Relaxed point defects in Mg7Al22O40 (Cm)

Each is one defect in a periodic cell, named by the atoms that it adds and removes. Nearby atoms may have rearranged, and its site needn't be the most stable one. Unless it was free, the lattice is the bulk crystal's, which may come from another functional.

One interstitial N atom (Al66Mg21NO120, charge +1), loosely relaxed in r2SCAN:
208
Lattice="9.8203 0 0.0034 4.9101 8.517 0.0017 -3.3578 0 23.1524" pbc="T T T"
Mg 4.938 2.831 0
Mg 9.846 5.669 0.001
O 4.067 1.266 0.78
O 8.978 1.557 0.787
O 6.749 2.832 0.772
O 8.977 4.105 0.786
O 4.067 4.397 0.781
O 11.658 5.671 0.77
O 4.066 6.945 0.78
O 8.977 7.235 0.783
O 6.749 8.51 0.769
O 1.687 2.832 0.912
O 6.596 5.67 0.914
O 11.507 8.511 0.916
Al 2.506 1.408 1.834
Al 7.415 1.419 1.839
Al 9.866 2.832 1.846
Al 7.415 4.246 1.839
Al 2.505 4.257 1.834
Al 4.955 5.672 1.841
Al 7.414 7.096 1.836
Al 12.324 7.086 1.838
Al 9.864 8.511 1.844
O 8.226 2.833 2.849
O 3.315 5.673 2.84
O 8.225 8.511 2.844
O 5.865 1.259 3.001
O 0.959 1.571 3
O 3.147 2.834 2.998
O 10.778 4.097 3.002
O 5.865 4.409 3.002
O 8.053 5.672 3
O 5.865 6.936 2.999
O 10.775 7.249 3.003
O 12.963 8.512 3.001
Mg 4.962 2.835 3.583
Mg 9.87 5.672 3.574
Mg 4.96 8.514 3.572
Al 1.689 2.836 4.153
Al 6.595 5.674 4.154
Al 11.505 8.514 4.156
Mg 8.228 2.838 4.748
Mg 3.315 5.676 4.736
Mg 8.225 8.515 4.74
O 5.131 0 5.454
O 7.32 1.266 5.464
O 2.413 1.574 5.458
O 10.046 2.838 5.458
O 2.413 4.102 5.458
O 7.32 4.411 5.465
O 5.13 5.677 5.455
O 7.32 6.94 5.455
O 12.23 7.252 5.456
O 0.056 0.007 5.578
O 4.97 2.839 5.596
O 9.875 5.671 5.58
Al 8.222 0.004 6.505
Al 0.867 1.431 6.496
Al 5.776 1.406 6.504
Al 3.312 2.838 6.508
Al 10.686 4.246 6.499
Al 5.776 4.273 6.504
Al 8.222 5.674 6.506
Al 5.774 7.091 6.492
Al 10.683 7.103 6.492
O 1.599 0.004 7.628
O 9.09 1.34 7.605
O 4.169 1.503 7.602
O 1.691 2.839 7.601
O 4.167 4.178 7.599
O 9.088 4.339 7.604
O 6.59 5.688 7.594
O 11.417 5.675 7.627
O 9.085 7.004 7.583
O 4.176 7.193 7.58
O 11.501 8.507 7.594
O 6.511 2.841 7.656
Al 3.343 5.703 8.229
Al 8.255 8.496 8.239
Al 8.263 2.841 8.292
Al 0.135 0.022 8.918
Al 5.05 2.844 8.924
Al 9.952 5.661 8.921
Al 1.614 2.841 9.44
Al 6.513 5.712 9.435
Al 11.426 8.484 9.432
O 5.559 1.384 9.848
O 8.271 0.038 9.92
O 0.68 1.432 9.889
O 10.499 4.249 9.887
O 5.544 4.303 9.857
O 8.272 5.652 9.923
O 3.332 5.773 9.948
O 5.568 7.121 9.874
O 10.474 7.082 9.872
O 3.399 2.847 9.971
O 8.291 2.843 10.017
O 8.252 8.438 9.96
Al 4.028 1.239 10.966
Al 3.99 4.447 10.956
Al 8.961 1.452 11.094
Al 8.97 4.237 11.105
Al 8.965 7.023 11.11
Al 4.054 7.18 11.101
O -0.198 0.071 12.138
O 9.645 5.624 12.138
O 2.653 1.445 12.223
O 7.372 1.464 12.225
O -0.114 2.834 12.198
O 7.438 4.235 12.225
O 2.615 4.256 12.194
O 4.757 5.808 12.158
O 2.523 7.103 12.199
O 7.427 7.097 12.205
O 9.671 8.384 12.175
N 4.984 2.227 12.336
O 5.034 3.499 12.268
Al 1.668 2.849 12.755
Al 6.528 5.676 12.758
Al 11.427 8.501 12.767
Al 8.005 2.845 13.314
Al 3.084 5.706 13.27
Al 8.004 8.469 13.292
Al 9.642 5.658 13.898
Al 4.727 8.515 13.9
Al 4.78 2.78 14.183
O -1.051 1.474 14.493
O 1.612 2.824 14.527
O 8.78 4.183 14.504
O 3.861 4.287 14.533
O 1.592 5.663 14.493
O 6.51 5.656 14.538
O 3.86 7.027 14.49
O 8.768 7.131 14.501
O 6.491 8.5 14.497
O 11.417 8.512 14.545
O 3.836 1.31 14.571
O 6.54 2.835 14.586
Mg -0.09 2.826 15.642
Mg 4.811 5.668 15.649
Al 2.331 1.411 15.69
Al 7.271 1.38 15.695
Al 2.342 4.222 15.677
Al 7.27 4.269 15.696
Al 2.343 7.108 15.67
Al 7.245 7.05 15.672
Mg 9.717 8.473 15.672
O 3.043 2.819 16.718
O 8.02 2.823 16.721
O 3.089 5.668 16.699
O 7.946 5.663 16.723
O 3.041 8.501 16.716
O 7.987 8.483 16.715
O 5.779 1.291 16.757
O 0.869 1.523 16.76
O 0.877 4.124 16.756
O 5.781 4.354 16.761
O 5.779 6.96 16.759
O 10.699 7.194 16.766
Mg 9.768 5.658 17.436
Mg 4.859 8.499 17.437
Mg 4.857 2.823 17.468
Al 1.533 2.826 17.941
Al 6.437 5.662 17.943
Al 11.354 8.5 17.944
Al 8.04 2.825 18.532
Al 3.123 5.666 18.518
Al 8.03 8.496 18.529
O 7.181 1.35 19.089
O 2.275 1.461 19.088
O -0.042 2.827 19.114
O 2.276 4.189 19.086
O 7.18 4.298 19.092
O 4.862 5.662 19.111
O 7.178 7.024 19.094
O 2.273 7.14 19.088
O 9.774 8.503 19.11
O 9.843 5.664 19.339
O 4.933 8.505 19.339
O 4.933 2.824 19.356
Al 0.736 1.38 20.337
Al 5.647 1.434 20.347
Mg 3.221 2.826 20.329
Al 5.646 4.217 20.347
Al 0.736 4.274 20.337
Mg 8.132 5.664 20.324
Al 5.645 7.114 20.34
Al 10.555 7.055 20.339
Mg 3.223 8.504 20.322
O 1.476 2.827 21.218
O 6.385 5.666 21.219
O 11.296 8.502 21.22
O 1.456 5.666 21.443
O 6.366 8.506 21.445
O -0.715 1.29 21.513
O 4.197 1.524 21.524
O 6.368 2.826 21.453
O 4.195 4.13 21.522
O 9.106 4.364 21.518
O 9.105 6.968 21.516
O 4.196 7.204 21.518
Mg 8.171 2.828 22.113
Mg 3.257 5.668 22.11
Mg 8.168 8.504 22.113
Al 4.873 2.829 22.655
Al 9.782 5.668 22.652
Al 4.873 8.507 22.65
Mg 1.579 8.509 23.151

One interstitial N atom (Al66Mg21NO120, charge -2, atomic moments summing to 0.8 μB), loosely relaxed in r2SCAN:
208
Lattice="9.8203 0 0.0034 4.9101 8.517 0.0017 -3.3578 0 23.1524" pbc="T T T"
Mg 0.031 0.004 0.011
Mg 4.938 2.842 0.014
Mg 9.847 5.687 0.018
O 6.757 2.844 0.748
O 1.845 0.009 0.762
O 4.063 1.277 0.777
O 8.981 1.574 0.772
O 8.977 4.113 0.766
O 4.065 4.41 0.772
O 11.666 5.682 0.754
O 4.066 6.952 0.763
O 8.973 7.258 0.774
O 6.596 0.007 0.895
O 1.691 2.84 0.906
O 6.601 5.687 0.895
Al 7.415 1.428 1.843
Al 7.418 4.264 1.844
Al 4.96 5.685 1.85
Al 12.322 7.099 1.848
Al 4.955 0.007 1.86
Al 2.505 1.423 1.864
Al 9.87 2.847 1.862
Al 2.503 4.268 1.856
Al 7.417 7.111 1.854
O 8.223 2.844 2.836
O 3.321 5.688 2.838
O 3.312 0.012 2.863
O 8.055 0.003 2.97
O 5.869 1.279 2.97
O 0.961 1.578 3
O 3.144 2.836 2.997
O 10.771 4.118 2.966
O 5.875 4.418 2.969
O 8.063 5.69 2.972
O 5.862 6.953 2.97
O 10.769 7.258 2.97
Mg 0.042 0.003 3.615
Mg 4.966 2.852 3.612
Mg 9.875 5.684 3.642
Al 6.586 0.009 4.177
Al 1.669 2.876 4.21
Al 6.603 5.694 4.174
Mg 3.279 0.059 4.81
Mg 8.213 2.835 4.765
Mg 3.335 5.698 4.773
O 5.123 0.042 5.412
O 7.34 1.229 5.431
O 10.024 2.852 5.39
O 2.42 4.128 5.377
O 7.369 4.45 5.422
O 5.17 5.639 5.403
O 7.286 6.973 5.427
O 12.168 7.24 5.407
O 2.369 1.627 5.572
O 5.036 2.838 5.575
O 9.857 5.708 5.595
O 4.93 8.469 5.585
Al 0.728 1.4 6.524
Al 5.833 1.422 6.542
Al 3.414 2.905 6.539
Al 5.906 4.253 6.524
Al 8.223 5.76 6.533
Al 5.717 7.041 6.543
Al 10.608 7.151 6.521
Al 10.717 4.263 6.643
Al 13.074 8.374 6.558
O 4.087 6.972 7.511
O 4.238 1.519 7.609
O 6.672 2.815 7.62
O 4.516 4.183 7.648
O 6.618 5.734 7.579
O 9.003 7.149 7.558
O 11.439 8.511 7.579
O 1.555 0.022 7.666
O 8.908 1.041 7.675
O 8.992 4.549 7.66
O 11.288 5.891 7.672
O 0.58 2.69 7.78
N 2.397 3.649 7.878
Al 3.323 0.078 8.31
Al 8.535 2.813 8.276
Al 3.211 5.425 8.285
Al 0.13 0.045 8.977
Al 5.154 2.865 8.957
Al 9.913 5.712 8.956
Al 1.604 2.915 9.395
Al 6.502 5.691 9.421
Al 11.431 8.507 9.424
O 5.626 1.414 9.91
O 5.565 7.103 9.878
O 10.456 7.132 9.92
O 3.384 0.03 10.036
O 0.711 1.422 9.982
O 3.436 2.809 10.039
O 8.34 2.827 10.021
O 5.658 4.262 9.974
O 10.456 4.317 9.967
O 3.404 5.629 10.022
O 8.245 5.724 9.966
O 13.174 8.486 9.974
Al 4.082 1.432 11.11
Al 8.993 1.425 11.112
Al 4.087 4.237 11.108
Al 8.969 4.262 11.098
Al 4.044 7.066 11.068
Al 8.955 7.12 11.102
O 4.731 8.495 12.148
O 4.779 0.005 12.238
O 7.458 1.428 12.247
O 4.779 2.834 12.187
O 7.456 4.248 12.249
O 4.778 5.678 12.232
O 9.63 5.698 12.158
O 2.529 7.073 12.234
O 7.437 7.12 12.248
O 2.554 1.41 12.268
O -0.132 2.842 12.254
O 2.551 4.26 12.255
Al 1.645 2.835 12.745
Al 6.55 5.677 12.742
Al 11.465 8.514 12.741
Al 3.075 0.002 13.272
Al 7.988 2.839 13.266
Al 3.075 5.674 13.26
Al 4.734 2.837 13.913
Al 9.636 5.68 13.891
Al 4.729 8.511 13.883
O 3.872 1.364 14.541
O -1.038 1.469 14.525
O 6.507 2.838 14.547
O 8.78 4.206 14.531
O 3.87 4.313 14.534
O 1.586 5.677 14.534
O 6.523 5.677 14.548
O 3.866 7.039 14.52
O 8.776 7.155 14.527
O 6.496 8.516 14.541
O 11.434 8.515 14.547
O 1.615 2.839 14.553
Mg -0.09 2.838 15.629
Mg 4.818 5.679 15.631
Mg 9.73 8.515 15.635
Al 2.346 1.443 15.657
Al 7.261 1.395 15.655
Al 2.346 4.234 15.654
Al 7.26 4.282 15.657
Al 2.347 7.12 15.65
Al 7.255 7.075 15.655
O 3.038 2.84 16.735
O 8.011 2.839 16.718
O 3.097 5.679 16.713
O 7.947 5.68 16.733
O 3.039 8.515 16.728
O 8.006 8.516 16.718
O 5.794 1.297 16.768
O 0.882 1.542 16.77
O 0.881 4.137 16.768
O 5.792 4.38 16.769
O 5.79 6.976 16.768
O 10.702 7.218 16.769
Mg -0.048 0.001 17.41
Mg 4.864 2.838 17.412
Mg 9.772 5.678 17.413
Al 6.455 -0.001 17.923
Al 1.543 2.841 17.924
Al 6.452 5.679 17.924
Al 3.129 0.001 18.514
Al 8.041 2.841 18.516
Al 3.129 5.679 18.512
O 4.871 0.001 19.117
O 7.19 1.367 19.096
O 2.279 1.475 19.097
O -0.039 2.841 19.118
O 2.279 4.207 19.096
O 7.189 4.315 19.097
O 4.87 5.68 19.118
O 7.188 7.046 19.098
O 2.279 7.153 19.095
O 0.027 0.003 19.328
O 4.939 2.841 19.328
O 9.847 5.68 19.329
Mg -1.683 0.003 20.317
Al 0.74 1.395 20.332
Al 5.653 1.449 20.331
Mg 3.228 2.841 20.317
Al 5.652 4.234 20.332
Al 0.741 4.288 20.331
Mg 8.137 5.68 20.32
Al 5.651 7.129 20.334
Al 10.561 7.072 20.333
O 6.392 0.002 21.221
O 1.482 2.842 21.221
O 6.391 5.682 21.223
O 1.459 0.005 21.438
O 6.372 2.842 21.436
O 1.459 5.68 21.435
O -0.711 1.306 21.507
O 4.203 1.54 21.506
O 4.201 4.144 21.504
O 9.11 4.378 21.509
O 9.109 6.982 21.506
O 4.2 7.221 21.51
Mg 3.264 0.004 22.107
Mg 8.173 2.843 22.117
Mg 3.263 5.681 22.106
Al -0.036 0.007 22.659
Al 4.878 2.844 22.655
Al 9.784 5.681 22.658

One interstitial N atom (Al66Mg21NO120, atomic moments summing to 0.8 μB), loosely relaxed in r2SCAN:
208
Lattice="9.8203 0 0.0034 4.9101 8.517 0.0017 -3.3578 0 23.1524" pbc="T T T"
Mg 4.937 2.831 0
O 4.066 1.265 0.778
O 8.977 1.558 0.784
O 6.749 2.831 0.771
O 8.977 4.105 0.783
O 4.067 4.398 0.779
O 11.658 5.671 0.77
O 4.066 6.944 0.778
O 8.976 7.236 0.781
O 6.748 8.51 0.768
O 1.688 2.832 0.908
O 6.596 5.67 0.91
O 11.506 8.511 0.912
Al 2.506 1.408 1.835
Al 7.415 1.419 1.839
Al 9.866 2.832 1.846
Al 7.415 4.246 1.839
Al 2.506 4.257 1.835
Al 4.955 5.671 1.842
Al 7.415 7.096 1.837
Al 12.325 7.086 1.838
Al 9.864 8.511 1.844
O 3.316 5.672 2.844
O 8.226 8.51 2.846
O 8.227 2.833 2.85
O 5.866 1.259 2.997
O 0.959 1.571 2.995
O 3.148 2.834 2.993
O 10.779 4.096 2.997
O 5.866 4.408 2.997
O 8.055 5.671 2.995
O 5.866 6.935 2.995
O 10.776 7.249 2.998
O 12.965 8.512 2.996
Mg 4.963 2.834 3.591
Mg 9.872 5.672 3.58
Mg 4.962 8.513 3.578
Al 1.691 2.835 4.158
Al 6.597 5.672 4.159
Al 11.507 8.514 4.161
Mg 3.32 5.674 4.747
Mg 8.23 8.515 4.749
Mg 8.232 2.837 4.755
O 7.323 6.937 5.449
O 12.234 7.252 5.45
O 7.323 1.262 5.458
O 2.416 1.576 5.452
O 10.053 2.837 5.454
O 2.416 4.098 5.452
O 7.323 4.411 5.459
O 5.139 5.674 5.45
O 10.049 8.516 5.451
O 0.061 0.002 5.576
O 4.975 2.837 5.595
O 9.881 5.671 5.579
Al 8.228 0 6.512
Al 0.872 1.429 6.504
Al 5.781 1.404 6.516
Al 3.317 2.838 6.517
Al 10.692 4.246 6.508
Al 5.78 4.27 6.517
Al 8.228 5.674 6.512
Al 5.779 7.088 6.501
Al 10.689 7.102 6.502
O 1.607 0.001 7.625
O 9.093 1.34 7.595
O 4.169 1.499 7.594
O 1.695 2.838 7.598
O 4.17 4.178 7.594
O 9.092 4.334 7.595
O 6.6 5.687 7.59
O 11.428 5.674 7.628
O 9.088 7.01 7.578
O 4.178 7.182 7.576
O 11.51 8.504 7.588
O 6.517 2.838 7.653
Al 8.271 2.838 8.302
Al 3.355 5.693 8.263
Al 8.265 8.5 8.262
Al 0.141 0.015 8.931
Al 9.959 5.663 8.932
Al 5.06 2.838 8.959
Al 6.528 5.707 9.446
Al 11.438 8.485 9.443
Al 1.628 2.841 9.454
O 5.565 1.37 9.837
O 5.56 4.305 9.849
O 8.288 0.024 9.91
O 0.691 1.43 9.875
O 10.512 4.251 9.878
O 8.29 5.655 9.912
O 5.576 7.111 9.864
O 10.484 7.084 9.866
O 3.402 2.844 9.977
O 8.315 2.84 10.017
O 3.348 5.748 9.978
O 8.258 8.445 9.976
Al 4.007 1.259 11.024
Al 4.017 4.419 11.029
Al 8.991 1.445 11.116
Al 9 4.234 11.118
Al 8.964 7.025 11.121
Al 4.051 7.174 11.116
O -0.154 0.045 12.124
O 9.683 5.638 12.125
O 2.553 1.392 12.214
O 7.476 1.444 12.22
O -0.088 2.836 12.198
O 7.508 4.246 12.227
O 2.577 4.261 12.208
O 4.741 5.83 12.181
O 2.51 7.132 12.208
O 7.424 7.056 12.213
O 9.651 8.37 12.189
N 4.988 2.196 12.325
O 5.073 3.559 12.286
Al 6.513 5.625 12.75
Al 6.505 0.047 12.752
Al 1.672 2.833 12.761
Al 8.001 2.839 13.299
Al 3.055 5.713 13.267
Al 7.967 8.471 13.277
Al 9.631 5.665 13.882
Al 4.719 8.51 13.882
Al 4.766 2.802 14.064
O 6.5 0.011 14.542
O -1.043 1.469 14.506
O 1.603 2.827 14.541
O 8.783 4.189 14.515
O 3.841 4.292 14.549
O 6.501 5.646 14.54
O 1.576 5.675 14.506
O 3.846 7.034 14.499
O 8.755 7.132 14.506
O 6.477 8.489 14.514
O 3.817 1.329 14.571
O 6.536 2.837 14.588
Mg -0.095 2.827 15.639
Mg 4.8 5.664 15.638
Mg 9.706 8.492 15.65
Al 2.327 1.419 15.68
Al 7.259 1.388 15.677
Al 2.335 4.224 15.669
Al 7.258 4.267 15.679
Al 2.331 7.115 15.656
Al 7.236 7.051 15.66
O 3.027 2.824 16.737
O 8.014 2.827 16.725
O 3.079 5.674 16.707
O 7.936 5.664 16.727
O 3.028 8.505 16.72
O 7.981 8.486 16.718
O 5.777 1.29 16.766
O 0.865 1.526 16.769
O 0.87 4.127 16.765
O 5.777 4.36 16.77
O 5.772 6.958 16.762
O 10.688 7.205 16.763
Mg 4.849 2.825 17.442
Mg 9.76 5.666 17.421
Mg 4.85 8.5 17.421
Al 1.531 2.828 17.933
Al 6.434 5.663 17.931
Al 11.348 8.505 17.931
Al 8.033 2.827 18.525
Al 3.116 5.668 18.513
Al 8.024 8.499 18.52
O 7.178 1.354 19.096
O 2.269 1.46 19.097
O -0.048 2.828 19.122
O 2.269 4.194 19.096
O 7.177 4.299 19.099
O 4.856 5.665 19.118
O 7.173 7.028 19.097
O 2.266 7.141 19.091
O 9.767 8.504 19.118
O 4.927 2.826 19.345
O 9.837 5.666 19.334
O 4.927 8.505 19.333
Al 0.732 1.382 20.33
Al 5.642 1.433 20.335
Mg 3.217 2.827 20.322
Al 5.641 4.22 20.336
Al 0.732 4.274 20.33
Mg 8.127 5.665 20.319
Al 5.64 7.112 20.331
Al 10.55 7.06 20.33
Mg 3.217 8.505 20.316
O 1.472 2.828 21.22
O 6.381 5.667 21.221
O 11.292 8.504 21.221
O 6.362 2.827 21.449
O 1.451 5.668 21.441
O 6.36 8.505 21.444
O -0.719 1.29 21.512
O 4.193 1.526 21.52
O 4.192 4.129 21.519
O 9.102 4.367 21.517
O 9.101 6.969 21.515
O 4.191 7.205 21.515
Mg 8.167 2.829 22.107
Mg 3.254 5.668 22.104
Mg 8.164 8.506 22.106
Al 4.872 2.829 22.649
Al 9.781 5.67 22.647
Al 4.871 8.507 22.645
Mg 1.578 8.509 23.15
Mg 6.488 5.669 23.153

One interstitial Co atom (Al66CoMg21O120, charge +3), loosely relaxed in r2SCAN:
208
Lattice="9.8203 0 0.0034 4.9101 8.517 0.0017 -3.3578 0 23.1524" pbc="T T T"
O 4.052 1.269 0.787
O 8.962 1.555 0.788
O 6.731 2.831 0.775
O 8.962 4.108 0.789
O 4.052 4.395 0.787
O 11.641 5.672 0.775
O 4.053 6.948 0.787
O 8.962 7.233 0.788
O 6.731 8.509 0.773
O 1.671 2.832 0.922
O 6.581 5.67 0.926
O 11.491 8.511 0.927
Al 2.49 1.405 1.831
Al 7.399 1.42 1.835
Al 9.847 2.832 1.84
Al 7.399 4.244 1.835
Al 2.489 4.258 1.831
Al 4.937 5.671 1.84
Al 7.399 7.097 1.833
Al 12.309 7.084 1.834
Al 9.847 8.509 1.842
O 8.209 2.832 2.846
O 3.298 5.672 2.842
O 8.208 8.509 2.845
O 5.849 1.256 3.019
O 0.939 1.569 3.013
O 3.126 2.832 3.015
O 10.76 4.095 3.017
O 5.849 4.408 3.019
O 8.036 5.671 3.018
O 5.849 6.935 3.018
O 10.759 7.245 3.02
O 12.946 8.509 3.02
Mg 4.942 2.832 3.559
Mg 9.853 5.669 3.562
Mg 4.942 8.512 3.56
Al 1.667 2.832 4.139
Al 6.577 5.672 4.144
Al 11.488 8.508 4.145
Mg 8.211 2.832 4.728
Mg 3.294 5.679 4.724
Mg 8.204 8.502 4.727
O 7.304 1.264 5.489
O 2.398 1.558 5.483
O 10.022 2.832 5.48
O 2.398 4.106 5.483
O 7.303 4.399 5.489
O 5.102 5.671 5.485
O 7.301 6.935 5.492
O 12.211 7.246 5.494
O 10.013 8.51 5.486
O 4.946 2.832 5.614
O 9.855 5.665 5.608
O 4.945 8.515 5.606
Al 0.846 1.425 6.493
Al 5.76 1.396 6.49
Al 3.285 2.832 6.481
Al 10.667 4.239 6.497
Al 5.76 4.268 6.49
Al 8.203 5.666 6.506
Al 5.75 7.081 6.495
Al 10.66 7.099 6.496
Al 13.114 8.515 6.508
O 6.56 0.002 7.631
O 9.062 1.332 7.64
O 4.167 1.502 7.649
O 1.675 2.832 7.613
O 4.166 4.161 7.649
O 9.061 4.332 7.639
O 6.56 5.663 7.633
O 9.061 6.989 7.631
O 4.152 7.192 7.63
O 6.479 2.832 7.68
O 11.397 5.671 7.671
O 6.487 8.511 7.67
Al 8.229 2.832 8.26
Al 3.319 5.686 8.257
Al 8.229 8.494 8.258
Al 4.918 2.832 8.822
Al 9.919 5.677 8.909
Al 5.01 8.504 8.908
Al 1.586 2.833 9.421
Al 6.515 5.708 9.443
Al 11.425 8.472 9.443
O 0.625 1.436 9.89
O 3.358 2.832 9.947
O 10.446 4.23 9.894
O 5.565 7.1 9.91
O 10.474 7.082 9.911
O 3.417 0.014 9.983
O 8.261 0.008 9.96
O 5.653 1.511 9.968
O 5.652 4.153 9.968
O 3.417 5.65 9.983
O 8.261 5.657 9.961
O 8.149 2.832 10.072
Al -0.753 1.375 11.128
Al 3.958 1.365 11.098
Co 6.506 2.833 11.08
Al 3.957 4.299 11.097
Al 9.067 4.29 11.131
Al 4.055 7.085 11.113
Al 8.964 7.097 11.115
O 7.365 1.518 12.15
O 4.86 2.832 12.08
O -0.216 0 12.173
O 4.781 0.01 12.172
O 2.536 1.42 12.218
O 9.677 2.833 12.195
O 7.366 4.147 12.151
O 2.536 4.244 12.218
O 4.78 5.654 12.173
O 9.603 5.665 12.178
O 2.52 7.068 12.193
O 7.431 7.114 12.197
Al 1.639 2.832 12.797
Al 6.523 5.717 12.771
Al 11.434 8.465 12.773
Al 3.053 5.677 13.313
Al 7.964 8.505 13.315
Al 8.069 2.832 13.399
Al 4.735 8.492 13.947
Al 4.746 2.833 13.962
Al 9.645 5.69 13.95
O 6.524 0.005 14.519
O 3.862 1.355 14.467
O -1.054 1.475 14.466
O 1.594 2.832 14.544
O 6.509 2.832 14.481
O 8.766 4.19 14.469
O 3.86 4.31 14.467
O 1.578 5.672 14.5
O 6.524 5.661 14.518
O 3.855 7.012 14.479
O 8.765 7.17 14.481
O 6.489 8.51 14.501
Mg 4.811 5.667 15.65
Al 2.342 1.438 15.699
Al 7.25 1.384 15.703
Mg -0.093 2.832 15.677
Al 2.341 4.227 15.699
Al 7.249 4.281 15.703
Al 2.349 7.109 15.696
Al 7.259 7.073 15.698
Mg 9.721 8.516 15.652
O 5.776 1.3 16.742
O 3.043 2.833 16.701
O 7.996 2.833 16.684
O 5.775 4.365 16.742
O 3.089 5.667 16.688
O 7.957 5.672 16.696
O 5.779 6.971 16.738
O 10.69 7.21 16.74
O 3.047 8.51 16.694
O 7.999 8.515 16.69
O 0.866 1.525 16.751
O 0.866 4.14 16.751
Mg 4.854 2.833 17.458
Mg 9.769 5.678 17.458
Mg 4.86 8.504 17.457
Al 1.521 2.832 17.957
Al 6.427 5.672 17.953
Al 11.338 8.509 17.955
Al 8.03 2.833 18.532
Al 3.12 5.669 18.53
Al 8.029 8.512 18.531
O 7.176 1.356 19.07
O 2.266 1.471 19.076
O -0.054 2.832 19.094
O 2.266 4.195 19.076
O 7.175 4.309 19.07
O 4.858 5.671 19.094
O 7.175 7.034 19.071
O 2.266 7.147 19.069
O 9.768 8.51 19.094
O 4.927 2.832 19.346
O 9.838 5.672 19.347
O 4.927 8.509 19.345
Al 0.726 1.382 20.348
Al 5.637 1.444 20.348
Mg 3.214 2.832 20.329
Al 5.636 4.22 20.349
Al 0.726 4.283 20.348
Mg 8.125 5.672 20.326
Al 5.636 7.121 20.349
Mg 3.214 8.51 20.325
Al 10.547 7.06 20.35
O 1.466 2.833 21.21
O 6.378 5.671 21.208
O 11.287 8.51 21.21
O 6.359 2.832 21.447
O 1.448 5.672 21.447
O 6.358 8.509 21.448
O -0.725 1.296 21.516
O 4.186 1.528 21.518
O 4.186 4.136 21.519
O 9.095 4.369 21.519
O 9.095 6.976 21.519
O 4.185 7.205 21.517
Mg 8.16 2.832 22.118
Mg 3.248 5.67 22.118
Mg 8.158 8.511 22.119
Al 4.859 2.832 22.652
Al 9.769 5.672 22.654
Al 4.859 8.509 22.652
Mg 1.564 2.832 23.147
Mg 6.474 5.67 23.147
Mg 1.564 8.51 23.145
